Relaxed point defects in Li3MgAl7BeTe8Sb4 (P1)

Each is one defect in a periodic cell, named by the atoms that it adds and removes. Nearby atoms may have rearranged, and its site needn't be the most stable one. Unless it was free, the lattice is the bulk crystal's, which may come from another functional.

Be in place of one Sb atom (Al14Be3Li6Mg2Sb7Te16, charge +5), loosely relaxed in r2SCAN+rVV10:
48
Lattice="-8.5559 0.0065 7.1359 8.5561 0.0021 7.1363 2.1398 11.4427 0.0069" pbc="T T T"
Li 0.025 1.149 0.18
Sb 2.221 5.25 2.443
Te 0.26 8.911 2.41
Te -0.085 1.473 2.849
Al 4.689 5.993 3.252
Al -0.019 6.478 3.282
Be -2.1 2.792 3.386
Al 2.029 2.855 3.52
Li 2.217 10.329 3.674
Sb 4.377 6.307 5.949
Sb -4.332 6.376 6.016
Sb 0.016 6.38 5.982
Te -2.153 10.216 6.012
Te -6.57 2.652 6.128
Te 2.109 2.656 6.142
Te -2.021 2.777 6.057
Te 6.398 10.187 6.198
Te 6.51 2.543 6.326
Te 2.097 10.145 6.407
Al -4.281 8.867 6.809
Mg -4.234 1.433 6.903
Al -6.501 5.149 6.902
Al -2.154 5.21 6.896
Al 2.173 5.156 6.904
Al -0.103 8.82 6.883
Al 8.576 8.805 6.923
Al 4.288 8.765 7.02
Li -0.033 1.303 7.072
Al 6.402 5.064 7.082
Mg 4.259 1.337 7.286
Be -2.065 3.724 9.151
Te -3.67 8.618 9.508
Te -0.82 8.554 9.528
Sb 1.989 5.344 9.582
Te 4.307 8.928 9.634
Sb 6.411 5.071 9.71
Te -4.022 2.021 9.757
Te -0.262 1.981 9.759
Te 4.337 1.558 10.025
Al -0.547 5.95 10.374
Li 6.572 10.247 10.357
Li 2.116 10.351 10.409
Al 4.285 6.467 10.458
Al 2.157 2.921 10.65
Li -2.117 10.834 10.733
Be -2.102 2.112 11.21
Sb -0.138 6.318 13.066
Te 2.126 10.184 13.198

Be in place of one Sb atom (Al14Be3Li6Mg2Sb7Te16, charge -1), loosely relaxed in r2SCAN+rVV10:
48
Lattice="-8.5559 0.0065 7.1359 8.5561 0.0021 7.1363 2.1398 11.4427 0.0069" pbc="T T T"
Be 1.635 4.685 2.318
Te 0.383 2.484 2.489
Te 4.104 8.365 2.524
Te -0.073 8.839 2.539
Al 3.658 5.68 3.137
Al 0.187 6.262 3.248
Be -2.018 2.972 3.447
Li 2.169 10.042 3.351
Al 2.761 3.03 3.582
Te -1.985 2.703 5.894
Te 6.571 2.687 5.91
Sb 4.231 6.332 5.873
Te -6.345 2.69 5.997
Sb -4.312 6.365 5.995
Sb -0.028 6.379 5.98
Te 2.199 2.661 6.137
Te 2.078 10.177 6.108
Te -2.21 10.138 6.237
Te 6.376 10.122 6.152
Al -2.153 5.115 6.975
Al 6.376 5.13 6.955
Al 2.132 5.191 6.997
Al -0.017 8.796 7.043
Al 4.176 8.773 6.964
Li 0.005 1.317 7.088
Mg -4.147 1.422 7.061
Mg 4.459 1.368 7.075
Li 8.656 1.424 7.08
Al -4.378 8.752 7.091
Al 8.542 8.792 7.07
Al -6.374 5.131 7.218
Sb -2.318 4.886 9.636
Sb 2.042 5.155 9.639
Sb 6.354 5.189 9.627
Te 4.172 8.931 9.585
Te -0.072 8.823 9.664
Te 0.072 1.393 9.787
Te 4.598 1.471 9.837
Te -3.991 1.309 9.859
Be -1.936 2.633 10.542
Al 2.271 2.662 10.504
Al -0.226 6.314 10.497
Al 4.216 6.451 10.455
Li -2.347 10.02 10.512
Li 2.055 10.245 10.649
Li 6.354 10.236 10.573
Sb 0.017 6.357 13.184
Te 2.107 10.213 13.422

Be in place of one Sb atom (Al14Be3Li6Mg2Sb7Te16, charge +2, atomic moments summing to 0.4 μB), loosely relaxed in r2SCAN+rVV10:
48
Lattice="-8.5559 0.0065 7.1359 8.5561 0.0021 7.1363 2.1398 11.4427 0.0069" pbc="T T T"
Sb -2.054 4.955 2.531
Sb 2.335 5.096 2.482
Te 4.359 8.609 2.516
Te 0.06 8.844 2.565
Te -0.213 1.386 2.722
Al 0.081 6.345 3.349
Al 1.959 2.649 3.437
Be -2.212 2.69 3.443
Li -2.071 10.286 3.411
Li 2.25 10.165 3.476
Sb 4.411 6.333 5.838
Te -2.19 2.69 5.902
Sb -4.281 6.414 6.003
Te 6.387 2.603 6.089
Te -6.596 2.666 6.057
Te 1.985 2.654 6.091
Sb -0.03 6.358 6.086
Te -2.136 10.135 6.16
Te 2.162 10.148 6.234
Te 6.446 10.157 6.167
Al -6.422 5.148 6.947
Al 2.214 5.173 6.851
Mg -4.314 1.375 7.002
Al -2.235 5.068 7.001
Al 6.419 5.096 7.025
Al 4.305 8.766 6.964
Li -0.194 1.309 7.051
Mg 4.183 1.352 7.136
Al -4.289 8.835 7.061
Al 0.028 8.826 7.054
Al 8.589 8.842 7.091
Li 8.469 1.283 7.185
Be -1.536 4.742 9.411
Sb 2.195 5.353 9.547
Te -0.477 2.508 9.579
Te 4.385 8.907 9.587
Te -0.102 8.911 9.664
Te -4.34 1.435 9.816
Te 4.185 1.515 9.879
Al -3.686 6.083 10.205
Al -0.11 6.448 10.516
Al 4.455 6.454 10.452
Al 2.061 2.94 10.583
Li -2.249 10.246 10.568
Li 2.168 9.9 10.665
Be -2.417 2.266 10.927
Sb -0.028 6.402 13.183
Te 2.153 10.19 13.351

Be in place of one Sb atom (Al14Be3Li6Mg2Sb7Te16, charge +4, atomic moments summing to 0.4 μB), relaxed in r2SCAN+rVV10:
48
Lattice="-8.5559 0.0065 7.1359 8.5561 0.0021 7.1363 2.1398 11.4427 0.0069" pbc="T T T"
Sb 2.258 5.287 2.463
Te 0.198 8.922 2.468
Te -0.027 1.469 2.705
Al 4.775 5.95 3.311
Al -0.025 6.453 3.311
Be -2.095 2.739 3.391
Al 2.023 2.868 3.473
Li 2.194 10.369 3.658
Te -2.028 2.641 5.845
Sb -4.26 6.301 6.027
Sb -0.058 6.306 6.004
Sb 4.357 6.312 5.971
Te -6.547 2.663 6.088
Te 2.076 2.661 6.098
Te -2.167 10.198 6.065
Te 6.394 10.168 6.185
Te 6.508 2.555 6.276
Te 2.073 10.11 6.399
Al -4.253 8.782 6.849
Mg -4.21 1.446 6.884
Al -6.464 5.152 6.927
Al 2.147 5.159 6.914
Al -0.12 8.756 6.889
Li -0.077 1.296 7.023
Al -2.155 4.97 6.993
Al 4.276 8.758 7.041
Al 8.569 8.808 6.988
Al 6.402 5.074 7.094
Li 8.609 1.158 7.204
Mg 4.235 1.348 7.2
Be -2.115 4.041 9.355
Sb 1.986 5.358 9.591
Te -0.806 8.544 9.551
Te -3.642 8.576 9.551
Te -4.028 2.095 9.705
Te -0.295 2.12 9.673
Sb 6.412 5.032 9.706
Te 4.272 8.919 9.653
Te 4.296 1.538 9.923
Li 6.511 10.262 10.405
Al -0.539 5.959 10.481
Al 4.298 6.442 10.48
Li 2.168 10.474 10.47
Al 2.158 2.926 10.609
Li -2.044 10.874 10.717
Be -2.114 2.264 11.142
Sb -0.106 6.335 13.127
Te 2.154 10.123 13.251

Al in place of one Te atom (Al15Be2Li6Mg2Sb8Te15, charge +1), relaxed in r2SCAN+rVV10:
48
Lattice="-8.5559 0.0065 7.1359 8.5561 0.0021 7.1363 2.1398 11.4427 0.0069" pbc="T T T"
Sb 2.194 5.174 2.472
Te 0.167 8.836 2.556
Te -0.116 1.433 2.66
Al -0.033 6.325 3.313
Al 2.064 2.69 3.381
Be -2.113 2.7 3.471
Al 4.363 6.361 3.489
Li 2.241 10.298 3.499
Te -2.074 10.259 5.841
Te -2.062 2.706 5.923
Te 6.466 2.65 5.896
Te 2.055 2.652 6.043
Sb -0.037 6.359 5.994
Sb -4.239 6.462 6.004
Te -6.501 2.708 6.077
Sb 4.298 6.342 6.124
Te 2.143 10.173 6.239
Te 6.388 10.133 6.397
Al -0.059 8.852 6.832
Al -6.382 5.215 6.931
Al -4.181 9.004 6.924
Mg -4.223 1.406 6.966
Al 6.434 5.042 6.992
Al -2.173 5.099 6.978
Al 2.106 5.13 6.954
Li 8.494 1.337 7.106
Li -0.069 1.353 7.121
Mg 4.315 1.462 7.103
Al 4.185 8.768 7.14
Al 8.638 8.809 7.097
Al -3.408 8.352 9.265
Te -0.617 8.702 9.475
Sb -2.206 4.846 9.644
Sb 6.429 4.953 9.638
Sb 2.101 5.118 9.618
Te 4.117 8.833 9.727
Te -4.27 1.44 9.75
Te -0.14 1.353 9.805
Te 4.341 1.499 9.852
Li 6.424 10.215 10.201
Al -0.133 6.225 10.488
Al 4.325 6.315 10.463
Li 1.89 10.162 10.529
Be -2.145 2.59 10.569
Al 2.036 2.632 10.557
Li -1.666 10.639 11.009
Sb -0.038 6.4 13.163
Te 2.121 10.198 13.288

Al in place of one Te atom (Al15Be2Li6Mg2Sb8Te15, charge +3), loosely relaxed in r2SCAN+rVV10:
48
Lattice="-8.5559 0.0065 7.1359 8.5561 0.0021 7.1363 2.1398 11.4427 0.0069" pbc="T T T"
Sb 2.139 5.141 2.491
Te 4.273 8.918 2.547
Te -0.012 8.811 2.569
Te -0.079 1.346 2.824
Al -0.097 6.309 3.29
Be -2.063 2.634 3.365
Al 4.231 6.465 3.384
Al 2.075 2.708 3.475
Li -2.123 10.14 3.533
Li 2.107 10.142 3.539
Sb -4.262 6.37 6.013
Sb -0.021 6.361 6.015
Sb 4.333 6.365 6.043
Te 2.158 2.651 6.147
Te -6.591 2.63 6.177
Te 6.45 10.105 6.161
Te -2.071 2.625 6.251
Te -2.135 10.122 6.264
Te 2.172 10.139 6.263
Al 6.41 4.842 6.768
Al 2.158 5.174 6.949
Al -6.416 5.156 6.961
Al -2.151 5.165 6.99
Mg -4.347 1.308 7.146
Al -4.327 8.812 7.088
Al 0.055 8.798 7.097
Al 4.287 8.797 7.118
Al 8.571 8.769 7.115
Mg 4.106 1.139 7.336
Li 0.053 1.214 7.272
Li 8.479 1.159 7.278
Be -2.058 2.821 8.795
Sb 6.429 4.848 9.529
Sb 2.178 5.153 9.614
Sb -2.124 5.194 9.712
Te 4.317 8.828 9.71
Te 0.023 8.895 9.69
Te 4.366 1.385 10.046
Te -4.039 1.603 10.056
Te -0.269 1.604 10.132
Al 4.406 6.319 10.434
Al 0.082 6.449 10.526
Li -2.107 10.257 10.535
Li 2.166 10.212 10.587
Al 2.142 2.752 10.661
Al -2.121 3.177 11.593
Sb -0.039 6.338 13.182
Te 2.1 10.109 13.325

Al in place of one Te atom (Al15Be2Li6Mg2Sb8Te15, charge +5), relaxed in r2SCAN+rVV10:
48
Lattice="-8.5559 0.0065 7.1359 8.5561 0.0021 7.1363 2.1398 11.4427 0.0069" pbc="T T T"
Al 1.591 8.377 0.488
Te 3.887 8.618 2.095
Sb 2.065 5.097 2.428
Te -0.069 8.935 2.451
Te -0.167 1.384 2.622
Al 4.319 6.207 3.174
Al 2.019 2.619 3.336
Al 0.037 6.42 3.445
Be -2.07 2.592 3.509
Li 2.219 10.326 3.508
Te 6.578 2.549 5.854
Te -2.061 2.734 5.914
Sb 4.398 6.248 5.876
Sb -4.177 6.454 5.92
Te 1.904 2.757 5.989
Te -2.032 10.442 6.019
Te -6.569 2.89 6.053
Sb -0.07 6.543 6.063
Sb 8.41 6.767 6.068
Te 2.064 10.285 6.187
Al -4.076 8.99 6.631
Al 6.598 4.908 6.881
Al 2.076 5.222 6.888
Al -6.417 5.348 6.915
Al -2.116 5.111 6.975
Al 3.574 8.425 6.959
Al -0.094 8.989 7.041
Li 8.619 1.258 7.113
Mg -4.295 1.662 7.082
Mg 4.254 2.102 7.124
Li -0.091 1.438 7.22
Al 6.734 7.41 8.255
Te 4.556 8.695 9.333
Sb -2.08 4.931 9.628
Sb 6.506 4.992 9.592
Sb 1.998 5.235 9.569
Te -0.245 9.048 9.648
Te -4.231 1.5 9.849
Te 4.326 1.694 9.796
Te -0.095 1.392 9.856
Li -2.564 10.338 10.181
Li 2.105 10.186 10.331
Al 4.272 6.191 10.423
Al -0.159 6.563 10.409
Li 6.319 10.571 10.443
Be -2.094 2.658 10.542
Al 1.996 2.772 10.545
Te 2.274 10.208 13.069

Al in place of one Te atom (Al15Be2Li6Mg2Sb8Te15, charge -1), relaxed in r2SCAN+rVV10:
48
Lattice="-8.5559 0.0065 7.1359 8.5561 0.0021 7.1363 2.1398 11.4427 0.0069" pbc="T T T"
Sb 2.224 5.011 2.468
Te 0.74 8.788 2.458
Al 3.796 8.953 2.514
Te -0.188 1.456 2.591
Al 4.301 6.543 3.211
Li -1.755 10.137 3.247
Al 2.086 2.551 3.333
Al 0.081 6.313 3.299
Be -2.111 2.761 3.438
Li 5.924 10.268 3.619
Li 2.374 10.667 3.924
Te -2.096 2.676 5.906
Te 6.478 2.664 5.906
Te 2.07 2.612 6.019
Sb -4.267 6.431 5.995
Sb -0.035 6.357 5.999
Sb 4.295 6.351 5.964
Te -2.172 10.102 6.049
Te -6.477 2.631 6.058
Te 6.442 10.098 6.319
Te 2.079 10.117 6.501
Al -6.383 5.139 6.931
Al 2.148 5.134 6.906
Li 8.489 1.209 7.017
Mg -4.217 1.303 7.02
Al -2.186 5.089 6.968
Al 6.395 5.08 6.963
Al 8.731 8.812 6.981
Li -0.073 1.369 7.127
Mg 4.338 1.395 7.059
Al 4.262 8.727 7.125
Al -0.129 8.773 7.097
Al -4.439 8.874 7.129
Sb -2.231 4.927 9.635
Sb 6.461 5.028 9.62
Sb 2.119 5.149 9.583
Te -0.444 8.808 9.692
Te 4.401 8.852 9.721
Te -4.185 1.339 9.817
Te -0.121 1.434 9.802
Te 4.374 1.481 9.83
Li 1.97 10.12 10.224
Al -0.132 6.303 10.449
Al 2.075 2.659 10.534
Al 4.334 6.337 10.474
Be -2.15 2.67 10.569
Te 2.1 10.161 12.994
Sb -0.019 6.354 13.149

Al in place of one Te atom (Al15Be2Li6Mg2Sb8Te15, charge -3), relaxed in r2SCAN+rVV10:
48
Lattice="-8.5559 0.0065 7.1359 8.5561 0.0021 7.1363 2.1398 11.4427 0.0069" pbc="T T T"
Sb 2.144 5.109 2.512
Te -0.03 8.848 2.538
Te 4.199 8.79 2.488
Te -0.1 1.408 2.672
Al -0.066 6.371 3.329
Al 4.333 6.34 3.435
Al 2.098 2.629 3.455
Be -2.102 2.694 3.462
Li -2.153 10.177 3.496
Li 2.109 10.21 3.522
Al 6.399 10.215 5.566
Te -2.025 2.7 5.939
Te 6.418 2.663 5.953
Sb -4.259 6.348 6.025
Sb -0.008 6.363 6.022
Te -6.502 2.642 6.067
Te 2.177 2.607 6.106
Sb 4.299 6.483 6.107
Te 2.239 10.127 6.233
Te -2.131 10.104 6.26
Al 2.182 5.123 6.905
Al 6.419 5.093 6.921
Mg -4.208 1.394 6.983
Al -2.128 5.11 7.023
Al -6.458 5.157 6.953
Al -4.406 8.815 7.018
Al 0.143 8.822 7.028
Al 4.729 9.064 7.022
Al 8.108 9.096 6.993
Mg 4.398 0.936 7.069
Li 0.006 1.274 7.079
Li 8.457 1.268 7.075
Sb 6.422 4.945 9.616
Sb 2.126 5.118 9.609
Te 0.024 8.813 9.635
Te -4.186 1.503 9.75
Sb -2.13 4.964 9.694
Te 4.276 8.834 9.695
Te -0.11 1.412 9.804
Te 4.373 1.42 9.891
Li -2.177 10.234 10.057
Al 2.1 2.639 10.536
Al 4.337 6.348 10.464
Be -2.1 2.688 10.634
Al -0.044 6.356 10.563
Li 2.132 10.212 10.639
Sb -0.016 6.489 13.242
Te 2.063 10.13 13.352

Al in place of one Te atom (Al15Be2Li6Mg2Sb8Te15, charge +2, atomic moments summing to 0.4 μB), relaxed in r2SCAN+rVV10:
48
Lattice="-8.5559 0.0065 7.1359 8.5561 0.0021 7.1363 2.1398 11.4427 0.0069" pbc="T T T"
Sb 2.111 5.161 2.431
Te 0.097 8.857 2.595
Te -0.15 1.438 2.654
Al -0.083 6.35 3.309
Al 2.022 2.683 3.389
Be -2.154 2.69 3.458
Al 4.228 6.261 3.536
Li 2.23 10.292 3.453
Te -2.063 2.665 5.907
Te 6.442 2.681 5.888
Sb -4.273 6.348 5.916
Te 2.052 2.666 6.041
Sb -0.039 6.384 5.984
Te -2.107 10.223 5.999
Te -6.547 2.669 6.059
Sb 4.288 6.402 6.149
Te 2.167 10.215 6.194
Te 6.427 10.158 6.349
Al -2.167 5.075 6.888
Al 2.093 5.141 6.927
Al -6.422 5.165 6.891
Al -4.151 8.784 6.923
Al 0.011 8.867 6.85
Mg -4.254 1.44 6.974
Al 6.428 5.064 6.974
Li 8.456 1.342 7.112
Li -0.061 1.362 7.116
Mg 4.305 1.468 7.115
Al 8.627 8.812 7.137
Al 4.211 8.853 7.127
Al -3.039 7.945 9.173
Te -0.416 8.756 9.519
Sb 6.408 4.946 9.618
Sb -2.191 5.002 9.585
Sb 2.11 5.098 9.586
Te -4.275 1.525 9.746
Te 4.094 8.865 9.716
Te -0.212 1.444 9.784
Te 4.314 1.46 9.868
Li 6.377 10.205 10.345
Al 4.313 6.336 10.377
Al 2.023 2.626 10.543
Al -0.051 6.271 10.506
Be -2.215 2.669 10.585
Li 2.001 10.31 10.699
Li -1.686 10.679 10.94
Sb -0.043 6.418 13.168
Te 2.213 10.141 13.462

Al in place of one Te atom (Al15Be2Li6Mg2Sb8Te15, charge +4, atomic moments summing to 0.4 μB), relaxed in r2SCAN+rVV10:
48
Lattice="-8.5559 0.0065 7.1359 8.5561 0.0021 7.1363 2.1398 11.4427 0.0069" pbc="T T T"
Al 1.43 8.469 0.438
Te 3.774 8.651 2.117
Sb 2.101 5.094 2.402
Te -0.2 8.92 2.446
Te -0.175 1.439 2.644
Al 4.32 6.259 3.188
Al 2.038 2.639 3.342
Al 0.033 6.402 3.394
Be -2.105 2.679 3.478
Li 2.059 10.351 3.474
Te 6.621 2.579 5.837
Te -2.039 2.76 5.898
Sb 4.44 6.308 5.91
Te -6.48 2.741 6.03
Te 1.963 2.739 5.994
Sb -4.158 6.425 5.956
Sb 0.004 6.516 6.034
Te -2.022 10.37 6.06
Te 2.105 10.273 6.165
Al -4.118 8.962 6.678
Al 6.645 4.954 6.86
Al -6.371 5.21 6.866
Al 2.146 5.213 6.89
Al -2.064 5.134 6.982
Al -0.03 8.951 7.04
Mg -4.21 1.593 7.091
Mg 4.318 2.094 7.128
Al 3.591 8.449 7.104
Li 8.62 1.316 7.15
Li -0.073 1.414 7.152
Al 6.503 7.519 8.124
Sb -2.07 4.975 9.641
Sb 6.49 5.039 9.559
Sb 2.062 5.183 9.561
Te 4.286 8.785 9.561
Te -0.239 8.99 9.645
Te -0.115 1.428 9.789
Te 4.347 1.615 9.791
Te -4.221 1.486 9.862
Li -2.585 10.297 10.002
Al -0.071 6.512 10.446
Li 1.998 10.262 10.415
Be -2.096 2.69 10.525
Al 2.024 2.716 10.523
Al 4.284 6.24 10.458
Li 6.262 10.504 10.487
Te 2.303 10.302 13.112
Sb 0.05 6.641 13.187

Al in place of one Be atom (Al15BeLi6Mg2Sb8Te16, charge +1), relaxed in r2SCAN+rVV10:
48
Lattice="-8.5559 0.0065 7.1359 8.5561 0.0021 7.1363 2.1398 11.4427 0.0069" pbc="T T T"
Sb 2.129 5.11 2.451
Te -0.009 8.849 2.52
Te 4.245 8.855 2.522
Te -0.139 1.398 2.673
Al -0.057 6.359 3.303
Al 4.277 6.375 3.337
Al 2.027 2.648 3.399
Li -2.145 10.205 3.414
Li 2.116 10.226 3.446
Be -2.11 2.682 3.451
Te -2.066 2.682 5.923
Te 6.493 2.657 6.04
Sb -4.261 6.413 5.987
Sb -0.008 6.402 5.988
Sb 4.302 6.398 6.013
Te -6.491 2.67 6.051
Te 2.086 2.663 6.051
Te -2.134 10.133 6.165
Te 6.423 10.137 6.166
Te 2.147 10.167 6.175
Al -2.141 5.111 6.892
Al -6.403 5.169 6.916
Al 2.141 5.162 6.915
Li -0.046 1.315 7.05
Mg -4.227 1.382 6.988
Al 6.418 5.133 6.994
Al 0.043 8.83 7.042
Mg 4.291 1.348 7.088
Li 8.56 1.275 7.136
Al -4.307 8.834 7.056
Al 4.247 8.835 7.052
Al 8.594 8.83 7.06
Sb 6.416 4.947 9.645
Sb -2.141 5.104 9.564
Sb 2.144 5.12 9.585
Te 0 8.865 9.647
Te 4.281 8.851 9.649
Te -4.3 1.346 9.791
Te 0.009 1.323 9.755
Te 4.388 1.416 9.857
Al 4.334 6.359 10.441
Al 2.155 2.659 10.54
Al -0.005 6.387 10.469
Al -2.108 2.671 10.551
Li -2.154 10.147 10.57
Li 2.145 10.154 10.611
Sb -0.016 6.402 13.148
Te 2.144 10.172 13.324

Li in place of one Mg atom (Al28Be4Li13Mg3Sb16Te32, charge -1), relaxed in r2SCAN+rVV10:
96
Lattice="0.0003 0.0085 14.2722 6.4164 -11.4406 7.1294 17.112 -0.0044 0.0003" pbc="T T T"
Te 2.141 -2.594 2.522
Te 6.406 -2.599 2.518
Te 10.687 -2.601 2.519
Te 14.973 -2.6 2.515
Al 6.376 -5.102 3.31
Al 10.749 -5.112 3.299
Al 14.905 -5.105 3.302
Al 19.309 -5.1 3.319
Li 4.276 -1.208 3.435
Li 8.547 -1.208 3.443
Li 12.828 -1.223 3.4
Li 17.111 -1.205 3.443
Te 12.906 -8.765 5.912
Te 21.458 -8.774 5.909
Te 17.052 -8.787 6.049
Sb 6.397 -5.055 6.002
Sb 10.723 -5.055 5.995
Sb 14.947 -5.057 5.998
Sb 19.279 -5.053 6.007
Te 8.49 -8.778 6.051
Te 4.279 -1.265 6.184
Te 8.546 -1.282 6.19
Te 12.836 -1.305 6.168
Te 17.126 -1.281 6.189
Al 8.56 -6.286 6.925
Al 17.117 -6.284 6.919
Mg 10.752 -10.044 7.044
Al 4.28 -6.356 6.962
Al 12.83 -6.361 6.967
Al 2.158 -2.599 7.035
Al 6.4 -2.607 7.029
Al 10.651 -2.621 7.047
Al 15.019 -2.619 7.042
Li 6.368 -10.12 7.106
Li 14.919 -10.126 7.102
Mg 19.314 -10.05 7.054
Sb 4.281 -6.491 9.627
Sb 12.831 -6.498 9.626
Sb 8.557 -6.329 9.596
Sb 17.112 -6.323 9.596
Te 6.403 -2.595 9.644
Te 14.97 -2.595 9.65
Te 2.137 -2.593 9.65
Te 10.689 -2.598 9.653
Te 6.311 -10.021 9.796
Te 10.779 -10.004 9.811
Te 14.868 -10.026 9.793
Te 19.337 -10.007 9.829
Al 6.369 -5.086 10.444
Al 14.913 -5.095 10.447
Al 19.31 -5.09 10.445
Al 17.059 -8.807 10.524
Al 10.748 -5.099 10.458
Li 4.272 -1.18 10.523
Li 12.827 -1.218 10.535
Al 8.515 -8.803 10.566
Be 12.869 -8.757 10.611
Be 21.427 -8.762 10.579
Li 8.543 -1.205 10.563
Li 17.112 -1.2 10.566
Te 12.832 -8.791 13.043
Te 21.463 -8.772 13.048
Sb 6.402 -5.059 13.137
Sb 10.724 -5.055 13.146
Sb 14.94 -5.059 13.139
Sb 19.28 -5.054 13.137
Te 8.571 -8.805 13.196
Te 17.04 -8.788 13.193
Te 4.282 -1.302 13.295
Te 8.555 -1.282 13.314
Te 12.836 -1.296 13.304
Te 17.116 -1.283 13.317
Al 8.563 -6.328 14.033
Al 4.282 -6.355 14.098
Al 12.828 -6.413 14.072
Al 17.112 -6.281 14.05
Li 6.415 -10.088 14.226
Li 10.762 -10.057 14.215
Li 14.861 -10.094 14.225
Mg 19.311 -10.043 14.185
Al 2.116 -2.614 14.189
Al 6.446 -2.626 14.184
Al 10.661 -2.624 14.185
Al 15.007 -2.624 14.18
Sb 12.832 -6.505 16.746
Sb 8.556 -6.331 16.716
Sb 17.113 -6.315 16.728
Sb 4.281 -6.486 16.763
Te 6.322 -10.013 16.93
Te 10.791 -10.005 16.937
Te 14.862 -10.019 16.931
Te 19.34 -10.004 16.962
Al 8.562 -8.821 17.648
Al 17.058 -8.802 17.65
Be 12.826 -8.773 17.711
Be 21.433 -8.758 17.711

One Li vacancy (Al28Be4Li11Mg4Sb16Te32, charge -1), relaxed in r2SCAN+rVV10:
95
Lattice="0.0003 0.0085 14.2722 6.4164 -11.4406 7.1294 17.112 -0.0044 0.0003" pbc="T T T"
Te 2.134 -2.598 2.518
Te 6.421 -2.607 2.511
Te 10.691 -2.614 2.506
Te 14.965 -2.607 2.505
Al 6.358 -5.112 3.3
Al 10.756 -5.106 3.321
Al 14.924 -5.101 3.314
Al 19.302 -5.113 3.304
Li 4.28 -1.222 3.398
Li 8.562 -1.217 3.446
Li 12.826 -1.226 3.389
Li 17.099 -1.219 3.446
Te 12.91 -8.768 5.909
Te 21.444 -8.774 5.904
Te 8.492 -8.793 6.049
Te 17.067 -8.786 6.042
Sb 6.392 -5.065 5.996
Sb 14.953 -5.055 6.005
Sb 19.278 -5.062 5.999
Sb 10.726 -5.044 6.008
Te 12.84 -1.308 6.142
Te 4.281 -1.306 6.168
Te 8.572 -1.301 6.198
Te 17.104 -1.303 6.196
Al 8.569 -6.284 6.91
Al 17.112 -6.295 6.919
Mg 19.308 -10.132 7.017
Mg 10.762 -10.046 7.045
Al 4.273 -6.371 6.962
Al 12.836 -6.356 6.973
Al 6.458 -2.628 7.046
Li 6.353 -10.13 7.095
Li 14.936 -10.13 7.094
Al 2.104 -2.624 7.053
Al 10.691 -2.62 7.121
Al 14.986 -2.63 7.115
Sb 4.275 -6.498 9.628
Sb 12.834 -6.492 9.635
Sb 8.569 -6.307 9.584
Sb 17.094 -6.313 9.592
Te 2.117 -2.594 9.661
Te 6.438 -2.595 9.653
Te 10.848 -2.541 9.693
Te 14.811 -2.538 9.688
Te 6.315 -10.027 9.796
Te 10.778 -10.007 9.824
Te 14.869 -10.032 9.794
Te 19.331 -10.012 9.807
Al 6.366 -5.099 10.439
Al 19.296 -5.105 10.445
Al 10.759 -5.034 10.422
Al 14.909 -5.029 10.419
Al 8.509 -8.786 10.517
Al 17.067 -8.797 10.521
Li 4.278 -1.23 10.528
Li 8.63 -1.241 10.545
Be 12.868 -8.758 10.575
Be 21.414 -8.773 10.577
Li 17.033 -1.254 10.552
Te 12.909 -8.766 13.045
Te 21.439 -8.779 13.048
Sb 6.392 -5.062 13.134
Sb 14.957 -5.055 13.125
Sb 19.28 -5.058 13.136
Sb 10.721 -5.049 13.127
Te 8.494 -8.784 13.188
Te 17.071 -8.788 13.188
Te 12.838 -1.323 13.166
Te 4.282 -1.298 13.299
Te 8.569 -1.29 13.308
Te 17.107 -1.292 13.311
Al 8.573 -6.274 14.046
Al 4.274 -6.364 14.102
Al 12.836 -6.344 14.089
Al 17.109 -6.283 14.053
Li 6.357 -10.126 14.238
Li 14.932 -10.125 14.24
Mg 10.763 -10.045 14.184
Al 2.101 -2.617 14.181
Al 6.462 -2.62 14.173
Al 10.723 -2.599 14.164
Al 14.951 -2.605 14.162
Mg 19.312 -10.082 14.257
Sb 8.56 -6.322 16.721
Sb 17.108 -6.335 16.727
Sb 4.275 -6.514 16.765
Sb 12.84 -6.496 16.757
Te 6.309 -10.037 16.934
Te 14.881 -10.033 16.935
Te 19.341 -10.121 17.012
Te 10.783 -10.014 16.959
Al 8.502 -8.807 17.648
Al 17.125 -8.837 17.635
Be 12.878 -8.764 17.709
Be 21.38 -8.798 17.698
